Relaxed point defects in BaGeTeO6 (P-6c2)

Each is one defect in a periodic cell, named by the atoms that it adds and removes. Nearby atoms may have rearranged, and its site needn't be the most stable one. Unless it was free, the lattice is the bulk crystal's, which may come from another functional.

One O vacancy (Ba8Ge8O47Te8, charge +2), loosely relaxed in r2SCAN:
71
Lattice="10.2184 0 0 5.1092 8.8494 0 0 0 11.6669" pbc="T T T"
Te 2.524 1.434 0.007
Ge 4.981 3.013 0.024
Te 10.228 6.006 0.032
Ge 12.825 7.351 0.018
O 4.09 1.717 1.097
O 6.614 2.67 1.063
O 9.711 4.43 1.06
O 4.515 4.457 1.111
O 6.705 6.114 1.055
O 11.817 6.183 1.117
O 4.167 7.195 1.053
O 9.194 7.177 1.12
O 7.02 8.811 1.058
O 7.282 0.057 1.189
O 11.64 2.607 1.152
Ba 5.113 0.004 2.997
Ba 2.547 4.409 2.983
Ba 7.651 4.458 2.965
Ba 5.129 8.815 3.01
O 4.122 1.708 4.738
O 9.229 1.728 4.721
O 6.66 2.702 4.735
O 11.765 2.691 4.728
O 4.539 4.396 4.746
O 9.652 4.408 4.732
O 6.692 6.133 4.733
O 11.808 6.137 4.737
O 4.128 7.121 4.73
O 9.23 7.128 4.744
O 7.1 8.816 4.727
O 12.219 8.825 4.732
Te 2.547 1.46 5.82
Te 7.665 1.466 5.825
Ge 5.109 2.928 5.829
Ge 10.216 2.941 5.823
Te 5.121 5.879 5.825
Te 10.236 5.886 5.824
Ge 7.676 7.356 5.823
Ge 12.792 7.367 5.821
O 6.089 1.696 6.912
O 11.189 1.704 6.902
O 3.556 2.687 6.914
O 8.661 2.712 6.915
O 5.686 4.394 6.923
O 10.802 4.396 6.91
O 8.666 6.142 6.924
O 3.56 6.155 6.914
O 6.131 7.107 6.914
O 11.245 7.116 6.915
O 8.212 8.823 6.912
O 13.364 8.832 6.905
Ba 2.618 4.435 8.649
Ba 10.162 8.776 8.636
Ba 7.664 4.449 8.698
Ba 5.135 8.811 8.669
O 8.189 0.019 10.546
O 5.936 1.745 10.489
O 10.853 4.561 10.515
O 6.123 7.122 10.544
O 11.186 1.765 10.55
O 5.659 4.391 10.585
O 8.678 6.168 10.583
O 13.752 6.152 10.579
O 8.234 8.845 10.577
O 3.432 2.792 10.655
O 11.214 7.296 10.679
O 8.73 2.627 10.977
Te 7.41 1.413 11.557
Ge 10.417 3.142 11.551
Te 5.129 5.91 11.65
Ge 7.652 7.364 11.653

One O vacancy (Ba8Ge8O47Te8, charge +1, atomic moments summing to 0.8 μB), loosely relaxed in r2SCAN:
71
Lattice="10.2184 0 0 5.1092 8.8494 0 0 0 11.6669" pbc="T T T"
Te 5.094 5.887 0
Ge 12.783 7.362 0.031
Te 7.626 1.444 0.094
Ge 5.079 2.957 0.067
O 9.657 4.388 0.97
O 6.995 8.826 1.023
O 4.046 1.729 1.14
O 11.606 2.622 1.056
O 4.488 4.427 1.107
O 6.676 6.127 1.071
O 11.781 6.116 1.092
O 9.17 7.141 1.111
O 4.129 7.151 1.09
O 6.594 2.715 1.208
O 12.212 8.773 1.198
Ba 12.746 4.391 2.942
Ba 7.681 4.493 2.946
Ba 5.116 8.82 2.97
Ba 10.198 8.848 2.967
O 7.091 0.003 4.736
O 4.129 1.718 4.741
O 9.233 1.73 4.72
O 1.557 2.682 4.73
O 6.663 2.743 4.741
O 9.677 4.406 4.731
O 6.677 6.14 4.744
O 11.813 6.148 4.747
O 9.222 7.115 4.743
O 14.34 7.159 4.748
O 7.1 8.812 4.735
O 4.512 4.422 4.754
Te 2.557 1.453 5.828
Te 7.662 1.494 5.82
Ge 10.233 2.942 5.826
Ge 5.102 2.952 5.824
Te 5.105 5.904 5.834
Te 10.238 5.888 5.834
Ge 7.677 7.352 5.837
Ge 12.773 7.394 5.827
O 8.234 0.009 6.911
O 0.975 1.691 6.904
O 6.094 1.736 6.915
O 3.555 2.69 6.917
O 8.672 2.729 6.906
O 5.659 4.415 6.931
O 10.829 4.4 6.91
O 8.654 6.115 6.916
O 13.76 6.181 6.925
O 6.124 7.126 6.924
O 11.218 7.149 6.915
O 8.252 8.819 6.911
Ba 5.123 0.023 8.72
Ba 2.653 4.424 8.683
Ba 7.643 4.426 8.73
Ba 15.297 8.819 8.715
O 1.047 1.784 10.441
O 10.875 4.58 10.459
O 3.554 2.723 10.615
O 5.681 4.385 10.613
O 13.728 6.13 10.596
O 8.647 6.159 10.565
O 6.092 7.11 10.552
O 11.194 7.258 10.645
O 8.25 8.823 10.578
O 13.342 8.831 10.623
O 6.101 1.715 10.668
O 8.762 2.698 10.67
Ge 10.381 3.126 11.414
Te 2.543 1.447 11.641
Ge 7.628 7.357 11.645
Te 10.209 5.98 11.665

One Ba vacancy (Ba7Ge8O48Te8, charge -1, atomic moments summing to 0.9 μB), loosely relaxed in r2SCAN:
71
Lattice="10.2184 0 0 5.1092 8.8494 0 0 0 11.6669" pbc="T T T"
Te 2.548 1.471 0.001
Te 7.677 1.471 0.004
Te 5.114 5.911 0
O 11.81 2.777 1.035
O 6.724 6.085 1.033
O 12.133 8.837 1.036
O 4.14 1.719 1.073
O 9.24 1.734 1.069
O 6.664 2.724 1.076
O 4.533 4.411 1.074
O 9.643 4.421 1.074
O 11.796 6.136 1.071
O 9.232 7.144 1.071
O 14.322 7.134 1.073
O 7.104 8.835 1.066
Ba 5.103 0.001 2.915
Ba 2.562 4.433 2.914
Ba 7.674 4.417 2.915
O 4.141 1.718 4.756
O 9.243 1.728 4.757
O 6.665 2.723 4.753
O 11.811 2.777 4.794
O 4.533 4.409 4.753
O 9.644 4.418 4.754
O 6.723 6.085 4.794
O 11.796 6.134 4.756
O 9.232 7.143 4.757
O 14.321 7.131 4.751
O 7.105 8.834 4.759
O 12.134 8.836 4.793
Te 2.549 1.47 5.828
Te 7.678 1.47 5.824
Ge 5.114 2.95 5.844
Ge 10.224 2.937 5.831
Te 5.115 5.909 5.828
Te 10.222 5.898 5.845
Ge 7.656 7.375 5.83
Ge 12.784 7.381 5.831
O 6.107 1.73 6.932
O 11.201 1.714 6.931
O 3.562 2.7 6.933
O 8.661 2.72 6.933
O 5.674 4.418 6.933
O 10.783 4.409 6.935
O 13.755 6.137 6.931
O 8.652 6.156 6.935
O 6.106 7.149 6.93
O 11.23 7.131 6.934
O 8.25 8.839 6.931
O 13.36 8.838 6.929
Ba 0.002 0.004 8.748
Ba 5.127 0.006 8.747
Ba 2.556 4.414 8.746
Ba 7.657 4.431 8.746
O 6.106 1.731 10.564
O 11.201 1.718 10.562
O 3.561 2.703 10.564
O 8.66 2.723 10.562
O 5.672 4.419 10.562
O 10.784 4.412 10.56
O 13.755 6.138 10.564
O 8.652 6.158 10.559
O 6.106 7.148 10.564
O 11.23 7.133 10.561
O 8.25 8.842 10.561
O 13.358 8.841 10.564
Te 10.222 5.9 11.65
Ge 5.113 2.95 11.652
Ge 10.223 2.94 11.665
Ge 7.657 7.378 11.664
Ge 12.785 7.384 11.665

One interstitial O atom (Ba8Ge8O49Te8, charge -2), loosely relaxed in r2SCAN:
73
Lattice="10.2184 0 0 5.1092 8.8494 0 0 0 11.6669" pbc="T T T"
Ge 5.136 3.009 0.081
Te 5.083 5.993 0.118
Te 10.24 5.991 0.05
Ge 12.901 7.223 0.307
O 1.906 0.057 0.95
O 9.274 1.714 0.904
O 7.251 0.008 0.997
O 9.165 7.268 1.032
O 4.082 1.737 1.11
O 6.733 2.597 1.088
O 11.733 2.777 1.069
O 9.547 4.488 1.055
O 6.688 6.345 1.121
O 4.833 4.359 1.297
O 11.596 6.241 1.36
O 3.868 6.579 1.701
Ba 15.242 8.764 2.719
Ba 5.206 0.021 2.836
Ba 7.556 4.431 2.835
Ba 2.664 4.423 2.853
O 4.134 1.707 4.729
O 9.253 1.692 4.728
O 1.572 2.724 4.745
O 6.668 2.7 4.732
O 9.64 4.41 4.714
O 11.847 6.122 4.745
O 9.264 7.158 4.716
O 7.071 8.823 4.732
O 12.216 8.824 4.743
O 4.557 4.417 4.762
O 6.716 6.121 4.76
O 4.16 7.162 4.792
Te 2.551 1.461 5.821
Te 7.683 1.469 5.832
Ge 5.112 2.93 5.829
Ge 10.224 2.939 5.812
Te 10.248 5.887 5.794
Ge 7.698 7.379 5.816
Ge 12.807 7.369 5.842
Te 5.141 5.897 5.854
O 6.087 1.689 6.898
O 11.19 1.689 6.907
O 3.549 2.719 6.904
O 8.649 2.757 6.885
O 5.696 4.391 6.93
O 10.822 4.404 6.888
O 8.678 6.136 6.882
O 6.156 7.122 6.94
O 11.243 7.122 6.909
O 8.297 8.835 6.889
O 13.378 8.836 6.917
O 3.565 6.135 6.95
Ba 12.766 4.418 8.793
Ba 7.569 4.602 8.821
Ba 10.403 8.818 8.839
Ba 5.116 8.777 8.91
O 7.936 0.376 10.022
O 6.347 6.868 10.369
O 3.129 0.104 10.493
O 11.217 1.868 10.485
O 8.816 6.287 10.487
O 5.969 1.835 10.578
O 8.625 2.944 10.557
O 10.86 4.512 10.641
O 3.54 2.843 10.651
O 5.677 4.469 10.686
O 11.388 7.177 10.737
O 3.352 5.735 10.961
Te 7.671 1.505 11.466
Ge 7.67 7.446 11.537
O 14.637 7.874 11.488
Te 2.533 1.564 11.629
Ge 10.191 3.043 11.623

One interstitial O atom (Ba8Ge8O49Te8, charge -1, atomic moments summing to 0.9 μB), loosely relaxed in r2SCAN:
73
Lattice="10.2184 0 0 5.1092 8.8494 0 0 0 11.6669" pbc="T T T"
Ge 10.28 2.974 0.001
Te 5.051 5.94 0.197
O 14.502 7.822 0.556
O 7.016 0.105 0.93
O 4.201 1.602 0.942
O 9.225 1.781 1.038
O 6.681 2.777 0.994
O 9.243 7.172 1.029
O 7.119 8.795 1.041
O 1.615 2.671 1.07
O 4.476 4.248 1.06
O 9.757 4.451 1.119
O 6.782 6.08 1.065
O 11.825 6.316 1.077
O 4.351 6.376 2.03
Ba 5.143 0.007 2.867
Ba 10.215 0.001 2.873
Ba 7.689 4.413 2.891
Ba 12.747 4.487 2.866
O 4.131 1.728 4.727
O 9.236 1.76 4.739
O 11.78 2.736 4.741
O 6.655 2.756 4.731
O 9.669 4.45 4.743
O 4.499 4.454 4.746
O 9.243 7.166 4.746
O 7.09 8.84 4.735
O 7.088 0.032 4.757
O 6.698 6.141 4.751
O 11.825 6.19 4.766
O 14.36 7.235 4.811
Te 2.55 1.483 5.815
Te 7.667 1.527 5.833
Ge 5.091 2.978 5.809
Ge 10.23 2.98 5.832
Te 5.109 5.931 5.829
Te 10.246 5.926 5.841
Ge 7.682 7.381 5.826
Ge 12.789 7.43 5.86
O 3.142 0.005 6.906
O 8.243 0.053 6.94
O 11.187 1.716 6.906
O 6.083 1.765 6.905
O 3.542 2.731 6.902
O 8.654 2.792 6.903
O 5.658 4.433 6.911
O 10.841 4.437 6.914
O 8.663 6.153 6.918
O 13.767 6.191 6.948
O 6.14 7.14 6.928
O 11.226 7.183 6.933
Ba 5.126 0.067 8.739
Ba 2.618 4.464 8.769
Ba 7.553 4.489 8.786
Ba 5.159 8.805 8.785
O 8.093 0.121 10.346
O 6.134 1.88 10.425
O 3.535 2.651 10.484
O 8.73 2.83 10.541
O 11.216 7.155 10.493
O 8.198 8.785 10.486
O 11.19 1.705 10.57
O 10.911 4.432 10.619
O 5.593 4.5 10.596
O 8.707 6.092 10.556
O 6.131 7.029 10.564
O 13.681 6.088 10.736
Ge 12.76 7.515 11.539
Te 2.575 1.419 11.613
Te 7.674 1.58 11.555
Ge 5.094 2.973 11.566
Ge 7.662 7.312 11.6
Te 10.277 5.933 11.655

One interstitial Ba atom (Ba9Ge8O48Te8, charge +2), relaxed in r2SCAN:
73
Lattice="10.2184 0 0 5.1092 8.8494 0 0 0 11.6669" pbc="T T T"
O 4.276 1.574 0.918
O 6.716 2.919 0.922
O 4.329 4.364 0.918
O 7.072 0.149 1.064
O 9.286 1.768 1.084
O 1.697 2.645 1.066
O 9.87 4.393 1.141
O 6.553 6.051 1.064
O 11.704 6.348 1.135
O 9.09 6.958 1.137
O 14.265 7.167 1.079
O 7.109 8.769 1.082
Ba 0.002 0.003 2.917
Ba 5.102 2.954 2.917
Ba 12.278 4.547 2.917
Ba 8.015 4.783 2.917
Ba 10.355 8.365 2.917
O 9.285 1.768 4.745
O 9.869 4.393 4.688
O 11.704 6.348 4.693
O 9.09 6.959 4.69
O 14.264 7.166 4.749
O 7.109 8.77 4.745
O 7.071 0.15 4.766
O 1.697 2.645 4.762
O 6.553 6.051 4.764
O 4.275 1.574 4.91
O 6.715 2.919 4.907
O 4.329 4.364 4.911
Ge 10.34 2.935 5.837
Ge 7.592 7.274 5.838
Ge 12.724 7.491 5.84
Te 2.602 1.357 5.877
Te 7.738 1.58 5.876
Te 4.984 5.919 5.877
Te 10.219 5.899 5.868
Ge 5.106 2.952 6.088
O 8.253 0.051 6.921
O 1.018 1.673 6.918
O 8.784 2.788 6.929
O 10.908 4.437 6.897
O 8.609 6.033 6.898
O 13.636 6.225 6.935
O 6.052 7.129 6.92
O 11.139 7.227 6.899
O 8.235 8.699 6.932
O 6.218 1.821 7.058
O 3.568 2.556 7.057
O 5.531 4.48 7.058
Ba 5.085 0.054 8.745
Ba 2.612 4.425 8.745
Ba 7.63 4.378 8.744
Ba 15.325 8.848 8.744
O 6.219 1.821 10.439
O 3.568 2.557 10.438
O 5.532 4.479 10.438
O 8.254 0.052 10.574
O 1.017 1.672 10.578
O 8.784 2.788 10.567
O 10.91 4.436 10.598
O 8.609 6.032 10.597
O 13.637 6.224 10.56
O 6.052 7.128 10.574
O 11.14 7.227 10.596
O 8.236 8.698 10.563
Ge 5.106 2.952 11.409
Te 2.602 1.357 11.618
Te 7.739 1.579 11.62
Te 4.984 5.919 11.618
Te 10.22 5.899 11.626
Ge 10.34 2.935 11.658
Ge 7.591 7.274 11.656
Ge 12.725 7.491 11.655

One interstitial Te atom (Ba8Ge8O48Te9, charge +6), loosely relaxed in r2SCAN:
73
Lattice="10.2184 0 0 5.1092 8.8494 0 0 0 11.6669" pbc="T T T"
Ge 7.528 7.025 0.025
Ge 10.238 2.858 0.08
Te 2.41 1.216 0.341
O 7.071 0.005 0.884
O 6.57 2.633 0.945
O 4.407 4.262 0.884
O 6.557 5.771 0.94
O 14.267 7.069 0.994
O 9.11 1.753 1.095
O 9.76 4.382 1.132
O 11.787 6.231 1.095
O 1.503 2.556 1.308
O 6.656 8.446 1.42
O 8.803 6.984 1.515
O 3.553 0.902 1.951
Te 8.006 8.108 2.827
Ba 7.764 4.319 2.858
Ba 2.63 4.532 2.879
Ba 5.891 0.892 2.976
Ba 14.74 8.828 2.973
O 7.027 6.778 3.835
O 9.297 7.818 4.2
O 1.981 0.303 4.329
O 4.226 1.916 4.706
O 4.762 4.482 4.716
O 9.751 4.516 4.689
O 9.323 1.822 4.839
O 11.87 3.002 4.789
O 11.89 6.271 4.754
O 14.287 7.103 4.839
O 7.295 0.091 4.861
O 6.809 2.774 4.858
Ge 7.706 7.562 5.493
Te 2.644 1.707 5.735
Te 10.385 5.904 5.801
Ge 5.258 2.979 5.907
Ge 10.296 3.039 5.859
Te 7.807 1.56 6.011
Te 4.932 5.87 5.959
Ge 12.78 7.502 5.965
O 8.639 6.281 6.403
O 6.209 7.146 6.487
O 3.108 0.065 6.611
O 1.098 1.791 6.864
O 3.681 2.756 6.939
O 11.139 7.29 6.874
O 6.19 1.784 7.021
O 8.805 2.812 7.032
O 5.702 4.493 7.005
O 10.818 4.518 6.98
O 8.313 0.038 7.068
O 13.69 6.195 7.083
Ba 0.134 0.005 8.715
Ba 7.738 4.479 8.73
Ba 4.985 0.049 8.756
Ba 2.632 4.238 8.819
O 6.193 1.797 10.335
O 5.477 4.4 10.296
O 13.396 8.821 10.43
O 8.774 2.742 10.533
O 13.637 6.127 10.467
O 6.082 7.018 10.53
O 11.148 7.098 10.532
O 10.962 4.253 10.648
O 8.726 6.005 10.749
O 0.979 1.499 10.802
O 3.636 2.244 11.009
O 8.194 8.599 11.016
Ge 5.231 2.999 11.42
Te 7.708 1.464 11.465
Ge 12.758 7.405 11.531
Te 10.384 5.746 11.63
Te 4.952 5.814 11.551

One interstitial Te atom (Ba8Ge8O48Te9, charge +4), loosely relaxed in r2SCAN:
73
Lattice="10.2184 0 0 5.1092 8.8494 0 0 0 11.6669" pbc="T T T"
Te 2.52 1.409 0.054
Te 7.736 1.48 0.064
Te 5.067 5.962 0.059
O 7.092 0.043 1.122
O 9.271 1.766 1.142
O 1.597 2.683 1.118
O 9.799 4.421 1.084
O 6.635 6.123 1.119
O 11.715 6.274 1.08
O 9.147 7.008 1.081
O 14.272 7.154 1.136
O 7.114 8.787 1.138
O 4.218 1.729 1.26
O 6.603 2.794 1.288
O 4.491 4.338 1.267
Te 5.116 2.954 2.923
Ba 12.284 4.574 2.915
Ba 8.042 4.782 2.917
Ba 10.329 8.357 2.917
Ba 5.114 8.847 2.917
O 6.601 2.793 4.539
O 4.221 1.728 4.565
O 4.492 4.336 4.558
O 7.092 0.039 4.709
O 9.27 1.764 4.686
O 1.596 2.681 4.707
O 9.798 4.419 4.745
O 6.637 6.123 4.71
O 9.152 7.008 4.747
O 14.275 7.154 4.694
O 7.115 8.785 4.688
O 11.721 6.268 4.751
Te 2.518 1.408 5.771
Te 7.738 1.475 5.767
Ge 10.265 2.956 5.832
Te 5.071 5.965 5.771
Ge 7.65 7.33 5.835
Ge 12.745 7.411 5.837
Ge 5.101 2.952 5.866
Te 10.222 5.899 5.922
O 6.141 1.763 6.801
O 3.556 2.653 6.812
O 8.645 2.78 6.833
O 5.624 4.438 6.807
O 13.713 6.107 6.847
O 8.297 8.82 6.844
O 8.263 0.015 6.883
O 0.982 1.682 6.879
O 6.08 7.151 6.883
O 10.826 4.4 6.959
O 8.621 6.121 6.959
O 11.212 7.175 6.961
Ba 5.12 0.053 8.745
Ba 2.589 4.397 8.745
Ba 7.616 4.41 8.745
Ba 5.109 8.846 8.746
O 10.825 4.403 10.536
O 8.617 6.121 10.537
O 11.209 7.18 10.536
O 8.262 0.018 10.614
O 0.983 1.685 10.614
O 6.074 7.15 10.613
O 8.292 8.819 10.647
O 6.14 1.764 10.694
O 3.558 2.653 10.678
O 8.645 2.782 10.662
O 5.622 4.438 10.686
O 13.708 6.109 10.65
Ge 5.1 2.952 11.631
Te 10.219 5.902 11.572
Ge 10.265 2.958 11.662
Ge 7.644 7.33 11.659
Ge 12.744 7.415 11.66

One interstitial Te atom (Ba8Ge8O48Te9, charge +5, atomic moments summing to 0.9 μB), loosely relaxed in r2SCAN:
73
Lattice="10.2184 0 0 5.1092 8.8494 0 0 0 11.6669" pbc="T T T"
Te 10.268 5.81 0.037
Ge 10.194 2.901 0.064
Te 2.436 1.321 0.247
O 4.464 4.233 0.92
O 6.58 5.839 0.939
O 6.577 2.605 0.952
O 14.261 7.022 1.043
O 12.217 8.821 0.958
O 9.13 1.726 1.089
O 9.646 4.383 1.132
O 11.746 6.184 1.133
O 11.691 2.617 1.243
O 8.915 6.997 1.356
O 6.784 8.488 1.413
O 3.685 1.144 1.674
Te 8.143 8.117 2.806
Ba 7.696 4.316 2.866
Ba 2.629 4.504 2.884
Ba 5.842 0.876 2.983
Ba 14.84 8.815 2.972
O 7.128 6.812 3.782
O 2.054 0.271 4.468
O 9.429 7.537 4.569
O 4.774 4.431 4.707
O 9.709 4.542 4.652
O 7.345 0.07 4.806
O 4.227 1.841 4.772
O 9.363 1.826 4.826
O 6.808 2.73 4.836
O 11.89 2.983 4.802
O 11.901 6.225 4.757
O 4.081 7.043 4.794
Ge 7.741 7.548 5.578
Te 10.29 6.012 5.717
Te 2.628 1.695 5.807
Ge 10.293 3.11 5.84
Ge 5.271 2.939 5.923
Te 4.932 5.831 5.945
Ge 12.773 7.457 5.921
Te 7.839 1.534 5.982
O 6.17 7.141 6.456
O 8.584 6.234 6.555
O 3.049 0.068 6.751
O 1.084 1.877 6.92
O 10.773 4.596 6.911
O 11.152 7.305 6.854
O 8.348 0 7.017
O 6.221 1.742 7.008
O 3.698 2.768 6.972
O 8.796 2.807 7.006
O 5.735 4.471 6.987
O 13.696 6.166 7.062
Ba 0.131 0.019 8.705
Ba 7.78 4.484 8.708
Ba 4.988 0.006 8.754
Ba 2.501 4.264 8.8
O 5.542 4.401 10.331
O 6.167 1.721 10.377
O 8.722 2.71 10.53
O 13.605 6.059 10.525
O 6.008 7.051 10.534
O 13.39 8.763 10.472
O 11.109 7.136 10.616
O 0.957 1.577 10.749
O 10.855 4.334 10.663
O 8.672 6.061 10.689
O 3.604 2.372 10.855
O 8.121 8.667 10.896
Ge 5.232 2.975 11.409
Te 7.707 1.416 11.492
Te 4.957 5.795 11.573
Ge 7.495 7.106 11.631
Ge 12.735 7.348 11.592

One interstitial Te atom (Ba8Ge8O48Te9, charge +3, atomic moments summing to 0.7 μB), loosely relaxed in r2SCAN:
73
Lattice="10.2184 0 0 5.1092 8.8494 0 0 0 11.6669" pbc="T T T"
Te 2.535 1.409 0.023
Te 7.722 1.513 0.04
Ge 10.272 2.952 0.018
O 4.438 4.415 1.037
O 7.073 0.068 1.099
O 9.268 1.741 1.129
O 1.617 2.688 1.108
O 9.758 4.413 1.089
O 6.614 6.126 1.054
O 11.729 6.247 1.08
O 9.124 7.005 1.065
O 14.27 7.178 1.077
O 7.104 8.791 1.103
O 4.227 1.725 1.152
O 6.644 2.824 1.244
Te 5.357 2.418 2.917
Ba 12.609 4.52 2.917
Ba 7.939 4.817 2.918
Ba 10.512 8.016 2.918
Ba 5.136 8.829 2.918
O 6.644 2.823 4.584
O 7.072 0.068 4.729
O 4.226 1.726 4.677
O 9.268 1.741 4.699
O 1.617 2.689 4.721
O 9.757 4.413 4.74
O 11.728 6.246 4.749
O 7.104 8.791 4.723
O 4.438 4.415 4.792
O 6.613 6.126 4.773
O 9.123 7.005 4.763
O 14.269 7.177 4.75
Te 2.533 1.407 5.805
Te 7.722 1.511 5.789
Ge 10.271 2.952 5.811
Te 5.043 5.957 5.85
Ge 5.06 3.033 5.931
Te 10.205 5.884 5.915
Ge 7.627 7.329 5.87
Ge 12.734 7.43 5.863
O 6.135 1.822 6.827
O 8.664 2.796 6.839
O 8.21 0.048 6.916
O 0.972 1.685 6.881
O 3.541 2.632 6.9
O 10.843 4.399 6.94
O 13.694 6.19 6.933
O 6.072 7.171 6.931
O 11.175 7.19 6.935
O 8.282 8.809 6.882
O 5.609 4.47 6.961
O 8.619 6.111 6.97
Ba 10.19 0.011 8.743
Ba 5.125 0.084 8.744
Ba 2.59 4.416 8.744
Ba 7.639 4.405 8.744
O 5.61 4.469 10.534
O 8.62 6.11 10.525
O 8.211 0.05 10.58
O 0.972 1.684 10.615
O 3.542 2.633 10.594
O 10.845 4.399 10.557
O 13.694 6.191 10.561
O 6.072 7.17 10.563
O 11.175 7.191 10.56
O 8.283 8.809 10.613
O 6.135 1.823 10.668
O 8.665 2.795 10.656
Ge 5.06 3.033 11.566
Te 10.206 5.884 11.58
Te 5.043 5.956 11.645
Ge 7.628 7.329 11.624
Ge 12.735 7.431 11.632

One interstitial Ge atom (Ba8Ge9O48Te8, charge +4), loosely relaxed in r2SCAN:
73
Lattice="10.2184 0 0 5.1092 8.8494 0 0 0 11.6669" pbc="T T T"
Te 2.614 1.508 0.02
Te 7.605 1.507 0.019
Ge 5.109 2.948 0.019
Ge 10.217 3.03 0.015
Te 5.111 5.832 0.02
Te 10.218 5.898 0.015
Ge 7.734 7.333 0.017
Ge 12.703 7.332 0.015
Ge 5.109 8.848 0.02
O 1.659 0.002 1.02
O 9.385 1.434 1.02
O 11.789 2.76 0.992
O 6.716 6.108 0.996
O 4.284 7.409 1.02
O 12.151 8.827 0.993
O 4.128 1.71 1.129
O 6.674 2.719 1.127
O 4.528 4.419 1.128
O 9.637 4.405 1.117
O 11.802 6.141 1.117
O 9.217 7.147 1.118
Ba 12.737 4.396 3.059
Ba 7.66 4.466 3.06
Ba 10.262 8.831 3.059
Ba 0 0 3.329
O 11.749 2.665 4.73
O 6.658 6.183 4.735
O 12.256 8.841 4.731
O 4.138 1.72 4.764
O 9.208 1.777 4.765
O 6.655 2.718 4.761
O 4.534 4.402 4.763
O 9.658 4.418 4.759
O 11.788 6.151 4.762
O 9.218 7.13 4.762
O 14.298 7.084 4.767
O 7.153 8.833 4.767
Te 2.574 1.486 5.849
Te 7.643 1.486 5.849
Ge 5.108 2.947 5.85
Ge 10.217 2.969 5.849
Te 5.112 5.872 5.85
Te 10.22 5.9 5.851
Ge 7.682 7.364 5.851
Ge 12.76 7.364 5.85
O 6.08 1.72 6.936
O 11.226 1.776 6.931
O 3.559 2.722 6.935
O 5.685 4.4 6.938
O 10.781 4.416 6.941
O 8.657 6.156 6.944
O 6.145 7.084 6.934
O 11.224 7.129 6.94
O 13.288 8.836 6.932
O 8.683 2.671 6.964
O 13.787 6.188 6.968
O 8.182 8.843 6.97
Ba 5.111 8.846 8.375
Ba 7.699 4.397 8.642
Ba 12.781 4.47 8.641
Ba 10.175 8.832 8.642
O 6.09 1.709 10.576
O 3.545 2.72 10.577
O 5.694 4.418 10.578
O 10.795 4.405 10.577
O 8.636 6.146 10.579
O 11.224 7.144 10.578
O 0.83 1.435 10.688
O 8.647 2.754 10.705
O 13.728 6.109 10.707
O 5.94 7.41 10.686
O 8.283 8.831 10.708
O 13.669 8.848 10.687

One interstitial Ge atom (Ba8Ge9O48Te8, charge +2), loosely relaxed in r2SCAN:
73
Lattice="10.2184 0 0 5.1092 8.8494 0 0 0 11.6669" pbc="T T T"
Te 2.557 1.429 0.039
Te 7.699 1.505 0.044
Te 5.066 5.921 0.038
O 7.083 0.034 1.105
O 9.26 1.755 1.123
O 1.594 2.695 1.105
O 9.762 4.416 1.084
O 6.647 6.12 1.102
O 11.738 6.243 1.078
O 9.162 7.041 1.081
O 14.289 7.15 1.117
O 7.108 8.801 1.12
O 4.19 1.707 1.153
O 6.641 2.779 1.165
O 4.488 4.372 1.156
Ba 0.003 0 2.917
Ge 5.12 2.95 2.928
Ba 12.438 4.561 2.913
Ba 7.952 4.654 2.915
Ba 10.266 8.493 2.915
O 7.083 0.032 4.722
O 4.191 1.707 4.676
O 9.259 1.754 4.703
O 1.594 2.695 4.723
O 6.638 2.777 4.664
O 4.489 4.368 4.673
O 9.76 4.416 4.745
O 6.648 6.118 4.727
O 11.739 6.24 4.749
O 9.164 7.041 4.747
O 14.289 7.147 4.709
O 7.108 8.8 4.707
Te 2.555 1.428 5.79
Te 7.701 1.501 5.784
Ge 10.261 2.946 5.832
Te 5.068 5.921 5.79
Ge 7.639 7.338 5.837
Ge 12.755 7.416 5.836
Ge 5.104 2.951 5.881
Te 10.22 5.899 5.898
O 8.257 0.022 6.887
O 0.992 1.687 6.887
O 6.13 1.755 6.878
O 3.557 2.665 6.884
O 8.667 2.761 6.868
O 5.634 4.433 6.883
O 10.829 4.406 6.945
O 8.623 6.116 6.946
O 13.715 6.136 6.878
O 6.074 7.142 6.89
O 11.204 7.176 6.945
O 8.268 8.811 6.877
Ba 5.104 0.045 8.745
Ba 2.592 4.411 8.745
Ba 7.629 4.402 8.745
Ba 15.325 8.847 8.745
O 10.83 4.408 10.55
O 8.622 6.115 10.55
O 11.203 7.177 10.55
O 8.255 0.025 10.607
O 0.993 1.687 10.606
O 6.129 1.757 10.618
O 3.559 2.666 10.612
O 8.669 2.762 10.626
O 5.633 4.433 10.613
O 13.714 6.139 10.615
O 6.073 7.142 10.604
O 8.266 8.81 10.617
Ge 5.104 2.953 11.621
Te 10.219 5.9 11.597
Ge 10.263 2.946 11.661
Ge 7.638 7.338 11.658
Ge 12.755 7.418 11.658
